Relaxed structures from a DFT study of these cases:
- the reaction O-H* + Ru(EtCp)2 → O-Ru(EtCp)* + EtCpH (Ru(EtCp)2 = bis(ethylcyclopentadienyl)ruthenium) at a full inhibitor layer of butanethiol (bound by BuSH + OH* → C4H9S* + H2O; 3.3 per nm²), less one molecule per cell, on amorphous HfO2 with 6.7 OH per nm²
- bis(ethylcyclopentadienyl)ruthenium adsorbed on a full inhibitor layer of butanethiol (bound by BuSH + OH* → C4H9S* + H2O; 3.3 per nm²), less one molecule per cell, on amorphous HfO2 with 6.7 OH per nm²
- the reaction [C4H9S]* + Ru(EtCp)2 → EtCp* + [C4H9S]Ru(EtCp) (Ru(EtCp)2 = bis(ethylcyclopentadienyl)ruthenium) at a full inhibitor layer of butanethiol (bound by BuSH + OH* → C4H9S* + H2O; 3.3 per nm²), less one molecule per cell, on amorphous HfO2 with 6.7 OH per nm²
- the reaction O-H* + Ru(EtCp)2 → O-Ru(EtCp)* + EtCpH (Ru(EtCp)2 = bis(ethylcyclopentadienyl)ruthenium) at a full inhibitor layer of butanethiol (bound by BuSH + OH* → C4H9S* + H2O; 3.3 per nm²) on amorphous HfO2 with 6.7 OH per nm²
- bis(ethylcyclopentadienyl)ruthenium adsorbed on a full inhibitor layer of butanethiol (bound by BuSH + OH* → C4H9S* + H2O; 3.3 per nm²) on amorphous HfO2 with 6.7 OH per nm²

They can include metastable forms and reference structures, such as a clean host or a free molecule. Learned potentials proposed many of the starting structures, and made any amorphous part.

A slab (C30H64Hf28O59RuS4), relaxed in r2SCAN+rVV10 with the first 49 atoms held:
186
Lattice="11.0452 0 0 -0.3012 10.8186 0 0 0 35" pbc="T T F"
H 3.936 6.808 6
O 4.147 7.473 6.655
H 0.503 1.544 7.021
H 2.618 3.776 7.005
O 1.034 0.885 7.479
O 1.971 3.436 7.627
H 6.892 8.544 7.691
O 1.544 9.102 7.869
O 9.528 8.735 8.066
Hf 3.057 7.979 8.209
H 4.377 10.627 8.22
O 2.018 6.307 8.3
O 4.565 9.685 8.311
O 6.901 8.257 8.61
Hf -0.088 9.996 8.559
O 10.165 4.413 8.75
Hf 2.333 1.742 8.914
O 4.261 1.958 8.916
Hf 1.026 4.792 8.981
H 6.879 6.044 8.958
O 9.872 0.572 9.287
O 6.962 5.309 9.578
O 7.571 2.533 9.751
Hf 8.725 8.243 9.782
O 1.72 0.124 9.932
Hf 5.617 9.168 10.042
O 1.548 3.061 10.13
Hf 8.717 4.309 10.109
O 3.958 7.954 10.117
Hf 5.618 2.347 10.356
O 9.403 6.454 10.389
O 10.53 9.066 10.431
O 5.564 0.263 10.567
Hf 8.797 1.012 10.78
O 7.66 9.826 10.836
O 0.983 5.385 10.872
O 5.046 4.194 10.951
O 6.887 7.56 10.973
O 9.74 2.813 11.216
Hf 6.206 5.764 11.69
O 1.466 8.172 11.661
Hf 0.733 10.249 11.7
Hf -0.152 6.857 11.828
Hf 0.517 3.438 11.92
O 7.726 4.499 11.956
O 4.279 2.079 12.061
O 6.846 1.814 12.203
Hf 3.387 7.977 12.179
O 5.192 9.052 12.168
O 9.962 0.188 12.264
O 1.002 1.498 12.358
O 4.178 6.151 12.358
O 10.277 5.031 12.606
O 2.801 10.187 12.59
Hf 5.127 0.315 12.683
Hf 7.376 8.718 12.736
Hf 4.024 3.963 12.804
O 9.397 8.118 12.797
O 2.039 4.133 13.181
O 6.823 6.871 13.396
O 6.657 10.449 13.547
Hf 7.38 3.182 13.596
O 5.776 4.391 13.615
O 0.423 9.898 13.71
O 0.402 6.839 13.902
Hf 10.77 1.071 13.993
O 8.834 1.794 14.294
O -0.031 3.14 14.252
O 3.044 8.069 14.266
O 3.786 2.763 14.526
O 4.419 0.146 14.65
Hf 10.281 5.122 14.587
Hf 10.131 8.613 14.738
Hf 2.22 10.081 14.747
O 8.28 4.739 14.819
O 7.898 8.705 14.915
O 6.457 1.926 15.043
O 1.567 1.163 15.059
Hf 1.929 3.312 15.134
Hf 7.871 0.255 15.166
H 4.895 7.537 15.171
Hf 7.511 6.66 15.266
O 3.304 5.22 15.406
Hf 1.891 6.816 15.403
O 9.572 10.535 15.355
O 9.524 6.832 15.594
O 0.823 5.017 15.846
O 5.483 7.104 15.818
O 0.915 8.591 15.812
Hf 4.623 1.703 15.995
H 6.297 3.59 16.691
O 5.338 3.612 16.786
O 2.866 2.695 16.934
Hf 4.543 5.549 16.899
H 7.977 3.797 17.18
O 3.009 7.065 17.168
S 3.065 10.442 17.234
S 6.737 0.489 17.436
H 1.253 0.702 17.509
H 3.074 7.94 17.584
H 5.511 9.104 17.643
H 2.967 3.309 17.691
S 7.067 5.97 17.737
H 9.956 5.173 17.778
H 10.108 2.701 17.859
H 0.657 9.031 18.011
C 7.961 4.412 18.088
C 1.886 0.131 18.191
H 7.166 9.178 18.264
C 6.199 9.685 18.259
C 9.392 4.619 18.537
H 10.309 0.016 18.591
H 1.038 4.016 18.717
C 10.058 3.27 18.798
H 9.42 8.418 18.825
C 0.823 9.779 18.789
H 7.39 3.882 18.853
H 2.242 0.815 18.964
S 3.632 4.969 19.143
H 5.251 3.153 19.174
C 10.512 10.218 19.345
C 0.399 3.442 19.389
H 9.42 5.233 19.442
H 9.424 2.673 19.467
H 0.881 2.482 19.581
H 4.594 7.957 19.629
H 1.421 9.302 19.575
H 4.752 10.45 19.643
C 9.621 9.035 19.707
C 5.655 9.83 19.669
C 4.528 3.551 19.888
H 3.783 2.767 20.067
H 8.661 9.367 20.11
H 10.956 0.046 20.22
H 1.101 6.921 20.237
H 0.348 3.996 20.33
H 6.22 7.833 20.253
C 5.325 8.467 20.269
H 6.383 10.36 20.295
H 10.084 8.388 20.455
H 5.911 4.741 21.035
H 8.408 6.591 21.068
H 6.791 2.469 21.229
C 5.2 3.923 21.2
C 1.255 6.89 21.305
H 9.352 4.086 21.415
H 2.028 4.819 21.612
C 4.773 8.553 21.684
H 3.865 9.162 21.715
H 5.253 1.852 21.794
C 5.911 2.728 21.832
H 4.446 4.312 21.894
C 1.743 5.769 22.039
C 8.736 6.157 22.002
H 0.658 8.937 22.003
H 4.513 7.563 22.067
C 9.24 4.833 22.185
C 1.028 7.949 22.235
H 5.501 9.003 22.365
H 10.035 2.076 22.481
H 0.514 2.925 22.742
Ru 10.79 6.261 22.76
C 10.727 2.431 23.249
C 6.322 2.997 23.273
H 6.946 3.891 23.344
C 8.732 6.804 23.273
C 1.829 6.121 23.422
C 1.38 7.477 23.537
H 8.408 7.814 23.47
C 9.556 4.65 23.57
H 6.883 2.16 23.694
H 0.067 1.556 23.774
H 5.44 3.155 23.899
C 10.039 3.388 24.215
C 9.236 5.877 24.237
H 2.134 4.208 24.28
C 2.382 5.25 24.506
H 3.478 5.312 24.476
H 1.315 8.047 24.451
H 9.183 2.881 24.678
H 10.717 3.645 25.034
H 9.352 6.064 25.295
H 0.808 5.598 25.949
C 1.898 5.612 25.904
H 2.23 6.612 26.19
H 2.285 4.912 26.645

A slab (C30H64Hf28O59RuS4), relaxed in r2SCAN+rVV10 with the first 49 atoms held:
186
Lattice="11.0452 0 0 -0.3012 10.8186 0 0 0 35" pbc="T T F"
H 3.936 6.808 6
O 4.147 7.473 6.655
H 0.503 1.544 7.021
H 2.618 3.776 7.005
O 1.034 0.885 7.479
O 1.971 3.436 7.627
H 6.892 8.544 7.691
O 1.544 9.102 7.869
O 9.528 8.735 8.066
Hf 3.057 7.979 8.209
H 4.377 10.627 8.22
O 2.018 6.307 8.3
O 4.565 9.685 8.311
O 6.901 8.257 8.61
Hf -0.088 9.996 8.559
O 10.165 4.413 8.75
Hf 2.333 1.742 8.914
O 4.261 1.958 8.916
Hf 1.026 4.792 8.981
H 6.879 6.044 8.958
O 9.872 0.572 9.287
O 6.962 5.309 9.578
O 7.571 2.533 9.751
Hf 8.725 8.243 9.782
O 1.72 0.124 9.932
Hf 5.617 9.168 10.042
O 1.548 3.061 10.13
Hf 8.717 4.309 10.109
O 3.958 7.954 10.117
Hf 5.618 2.347 10.356
O 9.403 6.454 10.389
O 10.53 9.066 10.431
O 5.564 0.263 10.567
Hf 8.797 1.012 10.78
O 7.66 9.826 10.836
O 0.983 5.385 10.872
O 5.046 4.194 10.951
O 6.887 7.56 10.973
O 9.74 2.813 11.216
Hf 6.206 5.764 11.69
O 1.466 8.172 11.661
Hf 0.733 10.249 11.7
Hf -0.152 6.857 11.828
Hf 0.517 3.438 11.92
O 7.726 4.499 11.956
O 4.279 2.079 12.061
O 6.846 1.814 12.203
Hf 3.387 7.977 12.179
O 5.192 9.052 12.168
O 9.963 0.187 12.263
O 1.006 1.499 12.359
O 4.179 6.151 12.361
O 10.276 5.031 12.606
O 2.802 10.186 12.59
Hf 5.128 0.316 12.682
Hf 7.376 8.717 12.736
Hf 4.024 3.963 12.803
O 9.397 8.117 12.798
O 2.038 4.133 13.183
O 6.823 6.87 13.397
O 6.657 10.447 13.546
Hf 7.381 3.183 13.594
O 5.776 4.392 13.615
O 0.423 9.899 13.71
O 0.403 6.839 13.901
Hf 10.772 1.072 13.992
O 8.836 1.795 14.293
O -0.03 3.14 14.254
O 3.046 8.068 14.267
O 3.783 2.761 14.525
O 4.419 0.149 14.649
Hf 10.28 5.123 14.587
Hf 10.132 8.613 14.737
Hf 2.221 10.082 14.745
O 8.279 4.739 14.822
O 7.898 8.706 14.915
O 6.459 1.929 15.042
O 1.568 1.165 15.056
Hf 1.929 3.314 15.137
Hf 7.874 0.254 15.162
H 4.894 7.538 15.173
Hf 7.511 6.661 15.268
O 3.303 5.219 15.413
Hf 1.892 6.814 15.403
O 9.574 10.535 15.354
O 9.525 6.833 15.595
O 0.822 5.018 15.848
O 5.482 7.104 15.82
O 0.916 8.59 15.809
Hf 4.624 1.707 15.994
H 6.3 3.596 16.647
O 5.344 3.617 16.779
O 2.865 2.694 16.939
Hf 4.543 5.551 16.907
H 7.993 3.811 17.217
O 3.009 7.063 17.171
S 3.069 10.438 17.226
S 6.739 0.498 17.43
H 1.231 0.639 17.536
H 3.078 7.941 17.581
H 5.508 9.116 17.639
H 2.959 3.308 17.697
S 7.066 5.986 17.741
H 9.97 5.188 17.824
H 10.121 2.726 17.96
H 0.756 8.942 17.992
C 7.967 4.437 18.117
C 1.888 0.078 18.204
H 7.135 9.199 18.327
C 6.171 9.708 18.271
C 9.392 4.653 18.587
H 9.494 8.277 18.576
H 10.029 10.7 18.59
C 0.87 9.685 18.783
C 10.047 3.306 18.89
H 7.386 3.911 18.879
H 1.035 4.05 18.879
H 2.229 0.762 18.985
H 5.185 3.064 19.108
S 3.658 4.958 19.162
C 10.524 10.04 19.312
H 9.392 2.723 19.55
C 0.375 3.464 19.521
H 9.403 5.293 19.475
H 4.427 8.071 19.537
C 9.658 8.802 19.524
H 1.475 9.225 19.573
C 5.56 9.896 19.649
H 4.701 10.57 19.567
H 0.848 2.494 19.693
C 4.518 3.492 19.859
H 8.681 9.063 19.937
H 3.74 2.749 20.067
H 10.121 8.088 20.21
C 5.104 8.568 20.243
H 10.604 10.614 20.244
H 6.282 10.389 20.311
H 1.012 6.557 20.362
H 5.96 7.893 20.35
H 0.306 3.986 20.479
H 6.037 4.563 20.952
H 6.782 2.257 21.104
C 5.274 3.798 21.142
H 8.044 6.939 21.19
H 9.051 4.465 21.368
C 1.209 6.67 21.418
H 3.505 9.372 21.46
H 5.212 1.705 21.644
C 4.389 8.737 21.575
C 5.92 2.539 21.722
H 4.586 4.234 21.875
H 2.312 4.789 21.896
H 0.342 8.679 21.92
H 4.049 7.779 21.973
C 1.911 5.732 22.234
C 0.858 7.785 22.24
H 7.41 9.115 22.165
C 7.861 6.998 22.268
H 5.037 9.208 22.32
C 9.237 4.794 22.38
H 6.816 6.689 22.414
C 8.031 8.433 22.749
H 9.073 8.745 22.654
Ru -0.097 5.985 23.035
C 8.752 6.012 22.955
C 6.343 2.708 23.175
H 10.441 3.113 23.242
H 6.993 3.576 23.305
C 9.962 4.072 23.374
H 6.883 1.831 23.539
C 1.993 6.271 23.554
C 1.335 7.543 23.568
H 5.465 2.845 23.814
H 7.741 8.538 23.796
H 2.501 10.039 23.772
C 9.189 6.034 24.32
H 2.464 5.802 24.407
C 9.931 4.841 24.578
C 1.283 8.505 24.712
H 0.352 9.078 24.663
C 2.481 9.459 24.697
H 3.418 8.901 24.753
H 8.992 6.818 25.036
H 10.389 4.569 25.517
H 2.447 10.157 25.537
H 1.261 7.949 25.653

A slab (C30H64Hf28O59RuS4), relaxed in r2SCAN+rVV10 with the first 49 atoms held:
186
Lattice="11.0452 0 0 -0.3012 10.8186 0 0 0 35" pbc="T T F"
H 3.936 6.808 6
O 4.147 7.473 6.655
H 0.503 1.544 7.021
H 2.618 3.776 7.005
O 1.034 0.885 7.479
O 1.971 3.436 7.627
H 6.892 8.544 7.691
O 1.544 9.102 7.869
O 9.528 8.735 8.066
Hf 3.057 7.979 8.209
H 4.377 10.627 8.22
O 2.018 6.307 8.3
O 4.565 9.685 8.311
O 6.901 8.257 8.61
Hf -0.088 9.996 8.559
O 10.165 4.413 8.75
Hf 2.333 1.742 8.914
O 4.261 1.958 8.916
Hf 1.026 4.792 8.981
H 6.879 6.044 8.958
O 9.872 0.572 9.287
O 6.962 5.309 9.578
O 7.571 2.533 9.751
Hf 8.725 8.243 9.782
O 1.72 0.124 9.932
Hf 5.617 9.168 10.042
O 1.548 3.061 10.13
Hf 8.717 4.309 10.109
O 3.958 7.954 10.117
Hf 5.618 2.347 10.356
O 9.403 6.454 10.389
O 10.53 9.066 10.431
O 5.564 0.263 10.567
Hf 8.797 1.012 10.78
O 7.66 9.826 10.836
O 0.983 5.385 10.872
O 5.046 4.194 10.951
O 6.887 7.56 10.973
O 9.74 2.813 11.216
Hf 6.206 5.764 11.69
O 1.466 8.172 11.661
Hf 0.733 10.249 11.7
Hf -0.152 6.857 11.828
Hf 0.517 3.438 11.92
O 7.726 4.499 11.956
O 4.279 2.079 12.061
O 6.846 1.814 12.203
Hf 3.387 7.977 12.179
O 5.192 9.052 12.168
O 9.965 0.189 12.26
O 1.005 1.499 12.358
O 4.178 6.151 12.358
O 10.279 5.032 12.606
O 2.8 10.184 12.588
Hf 5.134 0.316 12.679
Hf 7.378 8.715 12.739
Hf 4.022 3.962 12.801
O 9.396 8.116 12.801
O 2.038 4.137 13.184
O 6.818 6.871 13.401
O 6.662 10.449 13.545
Hf 7.38 3.185 13.596
O 5.773 4.39 13.613
O 0.422 9.892 13.709
O 0.401 6.844 13.908
Hf 10.771 1.071 13.99
O 8.835 1.798 14.291
O -0.031 3.14 14.254
O 3.039 8.064 14.268
O 3.784 2.77 14.53
O 4.423 0.154 14.635
Hf 10.281 5.127 14.588
Hf 10.133 8.611 14.746
Hf 2.223 10.083 14.736
O 8.279 4.745 14.807
O 7.894 8.702 14.921
O 6.46 1.933 15.047
O 1.565 1.159 15.057
Hf 1.925 3.311 15.139
Hf 7.873 0.257 15.164
H 4.892 7.522 15.196
Hf 7.506 6.66 15.271
O 9.57 10.536 15.343
O 3.301 5.214 15.437
Hf 1.888 6.821 15.416
O 9.521 6.83 15.601
O 5.481 7.086 15.84
O 0.913 8.595 15.829
O 0.819 5.019 15.85
Hf 4.624 1.705 15.99
H 6.287 3.577 16.736
O 5.326 3.6 16.818
O 2.846 2.674 16.937
Hf 4.53 5.54 16.932
H 8.137 3.881 17.036
O 3.017 7.072 17.176
S 3.124 10.423 17.187
S 6.742 0.478 17.433
H 1.225 0.449 17.559
H 3.104 7.958 17.564
H 5.498 9.1 17.607
H 2.918 3.295 17.692
S 7.088 5.931 17.747
H 10.263 2.802 17.767
C 7.994 4.358 18.012
H 9.975 5.214 18.117
C 1.985 0.031 18.22
H 10.2 0.212 18.153
H 9.556 9.306 18.213
C 6.172 9.672 18.245
H 0.993 8.82 18.303
H 7.134 9.155 18.278
H 7.353 3.712 18.617
C 9.344 4.519 18.684
C 10.021 3.152 18.782
C 9.742 10.192 18.833
H 2.309 0.824 18.896
C 1.175 9.646 18.997
H 4.715 2.819 19.061
H 9.305 2.424 19.183
S 3.538 4.939 19.161
H 0.959 3.895 19.261
H 8.831 10.402 19.398
H 4.197 8.191 19.508
C 0.231 3.172 19.636
C 5.588 9.822 19.64
H 4.787 10.57 19.621
H 0.711 2.193 19.652
H 9.217 4.954 19.682
H 1.956 9.318 19.694
C -0.115 9.951 19.754
C 4.386 3.473 19.872
H 5.79 7.713 20.051
H 8.505 7.831 20.063
C 5.033 8.497 20.149
H 6.228 4.51 20.203
H 6.645 2.025 20.262
H 6.357 10.197 20.326
H 0.337 0.001 20.409
H 3.63 2.934 20.45
H 10.707 9.109 20.414
H -0.007 3.444 20.668
C 5.575 3.824 20.753
H 0.576 5.819 20.808
C 8.315 7.831 21.127
C 6.358 2.578 21.165
H 8.298 3.523 21.416
H 7.485 5.781 21.477
H 5.234 4.375 21.636
C 4.566 8.577 21.594
H 5.701 1.906 21.731
H 1.305 8.24 21.704
H 3.812 9.362 21.719
C 0.477 6.169 21.824
H 8.963 9.877 21.789
C 7.774 6.741 21.875
H 4.125 7.633 21.921
C 7.602 2.897 21.983
C 8.553 8.908 22.038
H 8.136 1.987 22.269
C 0.867 7.456 22.303
H 5.403 8.81 22.255
Ru 9.766 7.198 22.628
H 7.351 3.439 22.899
H 10.606 4.426 22.903
C -0.047 5.433 22.932
C 7.683 7.145 23.243
H 1.761 10.06 23.173
C 8.169 8.49 23.354
H 0.015 10.211 23.362
C 0.59 7.533 23.706
H 6.709 10.783 23.825
C 0.948 10.029 23.901
C 0.025 6.272 24.09
H 7.32 6.54 24.062
H 1.408 0.024 24.609
C 0.897 8.682 24.614
C 8.151 9.344 24.58
H 8.999 10.034 24.559
H 5.987 9.467 24.747
C 6.846 10.138 24.696
H 10.742 6.01 25.086
H 1.862 8.498 25.104
H 0.151 8.709 25.414
H 8.281 8.713 25.465
H 6.843 10.766 25.589

A slab (C16H46Hf28O59S4), relaxed in r2SCAN+rVV10 with the first 49 atoms held:
153
Lattice="11.0452 0 0 -0.3012 10.8186 0 0 0 30" pbc="T T F"
H 3.936 6.808 6
O 4.147 7.473 6.655
H 0.503 1.544 7.021
H 2.618 3.776 7.005
O 1.034 0.885 7.479
O 1.971 3.436 7.627
H 6.892 8.544 7.691
O 1.544 9.102 7.87
O 9.528 8.735 8.066
Hf 3.057 7.979 8.209
H 4.377 10.627 8.22
O 2.018 6.307 8.3
O 4.565 9.685 8.312
O 6.901 8.257 8.61
Hf -0.088 9.996 8.559
O 10.165 4.413 8.75
Hf 2.333 1.742 8.914
O 4.261 1.958 8.916
Hf 1.026 4.792 8.981
H 6.879 6.044 8.958
O 9.872 0.572 9.287
O 6.962 5.309 9.578
O 7.571 2.533 9.751
Hf 8.725 8.243 9.782
O 1.72 0.124 9.932
Hf 5.617 9.168 10.042
O 1.548 3.061 10.13
Hf 8.717 4.309 10.109
O 3.958 7.954 10.117
Hf 5.618 2.347 10.356
O 9.403 6.454 10.389
O 10.53 9.066 10.431
O 5.564 0.263 10.567
Hf 8.797 1.012 10.78
O 7.66 9.826 10.836
O 0.983 5.385 10.872
O 5.046 4.194 10.951
O 6.887 7.56 10.973
O 9.74 2.813 11.216
Hf 6.206 5.764 11.69
O 1.466 8.172 11.661
Hf 0.733 10.249 11.7
Hf -0.152 6.857 11.828
Hf 0.517 3.438 11.92
O 7.726 4.499 11.956
O 4.279 2.079 12.061
O 6.846 1.814 12.203
Hf 3.387 7.977 12.179
O 5.192 9.052 12.168
O 9.965 0.189 12.261
O 1.004 1.499 12.358
O 4.179 6.151 12.361
O 10.28 5.032 12.605
O 2.8 10.184 12.589
Hf 5.133 0.316 12.68
Hf 7.379 8.716 12.738
Hf 4.022 3.962 12.801
O 9.396 8.115 12.801
O 2.038 4.135 13.185
O 6.818 6.872 13.399
O 6.662 10.448 13.545
Hf 7.379 3.185 13.595
O 5.773 4.391 13.614
O 0.421 9.892 13.71
O 0.403 6.844 13.908
Hf 10.772 1.071 13.992
O 8.835 1.797 14.291
O -0.031 3.14 14.255
O 3.039 8.064 14.268
O 3.784 2.769 14.531
O 4.423 0.151 14.639
Hf 10.283 5.126 14.587
Hf 10.134 8.612 14.747
Hf 2.222 10.082 14.738
O 8.281 4.745 14.804
O 7.897 8.704 14.919
O 6.459 1.93 15.044
O 1.566 1.158 15.059
Hf 1.925 3.312 15.141
Hf 7.874 0.258 15.163
H 4.897 7.532 15.196
Hf 7.509 6.66 15.267
O 9.572 10.536 15.35
O 3.301 5.215 15.43
Hf 1.889 6.821 15.416
O 9.523 6.83 15.6
O 5.486 7.094 15.838
O 0.914 8.595 15.831
O 0.821 5.019 15.85
Hf 4.622 1.705 15.989
H 6.288 3.579 16.726
O 5.327 3.602 16.806
O 2.847 2.676 16.94
Hf 4.536 5.542 16.92
H 8.13 3.861 17.04
O 3.022 7.07 17.173
S 3.119 10.417 17.192
S 6.751 0.494 17.434
H 1.182 0.356 17.574
H 3.107 7.952 17.572
H 5.558 9.094 17.637
H 2.929 3.295 17.697
S 7.088 5.925 17.733
H 10.276 2.777 17.846
C 7.994 4.354 18.01
H 9.977 5.205 18.075
C 1.671 10.813 18.234
H 7.193 9.202 18.303
C 6.219 9.693 18.265
H 10.157 0.1 18.374
H 1.017 8.774 18.378
H 9.576 9.181 18.482
H 7.357 3.72 18.631
C 9.346 4.536 18.671
C 10.03 3.18 18.839
H 2.27 0.821 18.882
H 4.843 2.89 19.064
C 1.234 9.607 19.054
C 9.777 10.082 19.071
S 3.571 4.951 19.159
H 9.321 2.47 19.282
H 0.959 3.971 19.275
H 9.214 5.015 19.646
H 4.549 7.993 19.598
H 4.74 10.481 19.601
C 0.24 3.263 19.691
H 2.064 9.293 19.696
C 5.634 9.85 19.656
H 8.907 10.271 19.704
H 0.731 2.291 19.765
C 4.47 3.52 19.874
C -0.004 9.899 19.903
H 6.762 2.156 20.304
H 6.263 4.636 20.269
H 6.152 7.847 20.274
C 5.269 8.496 20.255
H 6.348 10.372 20.303
H 3.729 2.94 20.431
H 0.171 10.79 20.516
H -0.151 9.071 20.603
H 0 3.594 20.705
C 5.622 3.914 20.787
C 6.443 2.697 21.204
H 8.318 3.744 21.484
H 3.795 9.266 21.646
H 5.235 4.434 21.669
C 4.672 8.613 21.651
H 5.806 1.999 21.761
C 7.662 3.067 22.037
H 4.36 7.639 22.028
H 8.248 2.186 22.308
H 5.393 9.037 22.356
H 7.372 3.572 22.96

A slab (C16H46Hf28O59S4), relaxed in r2SCAN+rVV10 with the first 49 atoms held:
153
Lattice="11.0452 0 0 -0.3012 10.8186 0 0 0 30" pbc="T T F"
H 3.936 6.808 6
O 4.147 7.473 6.655
H 0.503 1.544 7.021
H 2.618 3.776 7.005
O 1.034 0.885 7.479
O 1.971 3.436 7.627
H 6.892 8.544 7.691
O 1.544 9.102 7.87
O 9.528 8.735 8.066
Hf 3.057 7.979 8.209
H 4.377 10.627 8.22
O 2.018 6.307 8.3
O 4.565 9.685 8.312
O 6.901 8.257 8.61
Hf -0.088 9.996 8.559
O 10.165 4.413 8.75
Hf 2.333 1.742 8.914
O 4.261 1.958 8.916
Hf 1.026 4.792 8.981
H 6.879 6.044 8.958
O 9.872 0.572 9.287
O 6.962 5.309 9.578
O 7.571 2.533 9.751
Hf 8.725 8.243 9.782
O 1.72 0.124 9.932
Hf 5.617 9.168 10.042
O 1.548 3.061 10.13
Hf 8.717 4.309 10.109
O 3.958 7.954 10.117
Hf 5.618 2.347 10.356
O 9.403 6.454 10.389
O 10.53 9.066 10.431
O 5.564 0.263 10.567
Hf 8.797 1.012 10.78
O 7.66 9.826 10.836
O 0.983 5.385 10.872
O 5.046 4.194 10.951
O 6.887 7.56 10.973
O 9.74 2.813 11.216
Hf 6.206 5.764 11.69
O 1.466 8.172 11.661
Hf 0.733 10.249 11.7
Hf -0.152 6.857 11.828
Hf 0.517 3.438 11.92
O 7.726 4.499 11.956
O 4.279 2.079 12.061
O 6.846 1.814 12.203
Hf 3.387 7.977 12.179
O 5.192 9.052 12.168
O 9.97 0.187 12.259
O 1.007 1.499 12.356
O 4.179 6.152 12.359
O 10.278 5.033 12.609
O 2.804 10.182 12.593
Hf 5.133 0.317 12.683
Hf 7.378 8.716 12.737
Hf 4.023 3.964 12.797
O 9.398 8.118 12.798
O 2.039 4.138 13.18
O 6.822 6.871 13.396
O 6.658 10.447 13.544
Hf 7.38 3.184 13.594
O 5.775 4.393 13.607
O 0.428 9.893 13.713
O 0.395 6.847 13.911
Hf 10.778 1.069 13.991
O 8.838 1.792 14.277
O -0.03 3.14 14.25
O 3.034 8.061 14.27
O 3.788 2.781 14.529
O 4.416 0.17 14.643
Hf 10.273 5.123 14.591
Hf 10.133 8.609 14.745
Hf 2.23 10.085 14.744
O 8.271 4.735 14.832
O 7.899 8.702 14.915
O 6.453 1.928 15.029
O 1.576 1.164 15.052
Hf 1.926 3.322 15.133
H 4.871 7.469 15.129
Hf 7.883 0.258 15.157
Hf 7.502 6.656 15.268
O 9.576 10.535 15.35
O 3.285 5.218 15.431
Hf 1.876 6.827 15.423
O 9.517 6.827 15.605
O 0.811 5.019 15.849
O 5.459 7.059 15.79
O 0.911 8.599 15.837
Hf 4.624 1.724 15.991
H 6.332 3.632 16.622
O 5.38 3.635 16.78
O 2.865 2.696 16.929
Hf 4.516 5.541 16.923
O 3.006 7.064 17.19
S 3.098 10.432 17.231
S 6.779 0.579 17.411
H 1.276 0.687 17.467
H 3.106 7.951 17.572
H 2.93 3.306 17.699
S 7.009 6.139 17.765
H 7.013 9.105 17.909
H 9.063 4.929 17.984
H 0.971 9.854 18.095
C 1.523 10.797 18.089
H 7.674 3.85 18.191
C 8.083 4.829 18.458
C 6.522 9.904 18.469
H 5.486 9.601 18.636
H 4.418 2.548 19.204
S 3.591 4.83 19.157
C 1.997 0.518 19.495
H 2.464 1.509 19.454
H 5.71 3.693 19.505
H -0.034 1.222 19.599
H 8.259 10.544 19.559
C 4.672 3.464 19.748
C 7.25 10.173 19.774
C 8.192 4.958 19.97
H 7.881 8.145 20.091
H 2.369 10.69 20.069
C 0.652 0.62 20.208
H 9.948 3.727 20.219
H 8.704 5.893 20.219
H 7.036 0.152 20.319
H 8.433 2.847 20.305
H -0.095 10.439 20.272
H 7.186 5.036 20.398
C 8.924 3.78 20.606
C 7.341 8.922 20.641
H 6.335 8.522 20.814
H 4.974 1.143 21.173
C 4.511 3.238 21.241
H 6.367 2.17 21.449
H 1.128 2.255 21.548
H 3.452 3.089 21.477
C 0.769 1.224 21.599
C 5.313 2.032 21.718
H 4.823 4.138 21.783
H 9.037 9.586 21.821
C 8.027 9.196 21.973
H 10.853 1.23 22.115
C 8.943 3.893 22.124
H 1.473 0.658 22.215
H 9.47 4.795 22.442
H 7.925 3.949 22.521
H 9.436 3.039 22.589
H 8.105 8.291 22.578
H 7.473 9.939 22.552
C 5.192 1.799 23.217
H 5.757 0.92 23.534
H 4.149 1.646 23.505
H 5.566 2.658 23.779
